Relaxed crystal structures

TmNiGa4 (Cmcm), relaxed in r2SCAN:
{"group": "Cmcm", "cell": {"a": 4.026, "b": 14.965, "c": 6.541}, "sites": [["Tm", "4c", 0, 0.3788, 0.25], ["Ni", "4c", 0, 0.7248, 0.25], ["Ga", "4a", 0, 0, 0], ["Ga", "4c", 0, 0.5695, 0.25], ["Ga", "8f", 0, 0.1848, 0.0516]]}

PrNiB4 (I4/mmm), relaxed in r2SCAN:
{"group": "I4/mmm", "cell": {"a": 7.698, "c": 8.668}, "sites": [["Pr", "4d", 0, 0.5, 0.25], ["Pr", "4e", 0, 0, 0.2938], ["Ni", "8i", 0.2267, 0, 0], ["B", "16l", 0.223, 0.3868, 0], ["B", "16m", 0.2347, 0.2347, 0.151]]}

TmNiB4 (Pbam), relaxed in r2SCAN:
{"group": "Pbam", "cell": {"a": 5.855, "b": 11.356, "c": 3.364}, "sites": [["Tm", "4g", 0.1271, 0.1502, 0], ["Ni", "4g", 0.1336, 0.4117, 0], ["B", "4h", 0.0217, 0.6914, 0.5], ["B", "4h", 0.1136, 0.5473, 0.5], ["B", "4h", 0.1373, 0.967, 0.5], ["B", "4h", 0.2148, 0.8148, 0.5]]}

TmNiIn4 (Cmcm), relaxed in r2SCAN:
{"group": "Cmcm", "cell": {"a": 4.322, "b": 16.156, "c": 7.363}, "sites": [["Tm", "4c", 0, 0.3732, 0.25], ["Ni", "4c", 0, 0.7297, 0.25], ["In", "4a", 0, 0, 0], ["In", "4c", 0, 0.5694, 0.25], ["In", "8f", 0, 0.1859, 0.0485]]}

NdNiGa4 (Cmcm), relaxed in r2SCAN:
{"group": "Cmcm", "cell": {"a": 4.128, "b": 15.602, "c": 6.547}, "sites": [["Nd", "4c", 0, 0.3857, 0.25], ["Ni", "4c", 0, 0.7236, 0.25], ["Ga", "4a", 0, 0, 0], ["Ga", "4c", 0, 0.5756, 0.25], ["Ga", "8f", 0, 0.1901, 0.0534]]}

CeNiB4 (I4/mmm), relaxed in r2SCAN:
{"group": "I4/mmm", "cell": {"a": 7.599, "c": 8.573}, "sites": [["Ce", "4d", 0, 0.5, 0.25], ["Ce", "4e", 0, 0, 0.2984], ["Ni", "8i", 0.2268, 0, 0], ["B", "16l", 0.2248, 0.3884, 0], ["B", "16m", 0.2338, 0.2338, 0.1525]]}
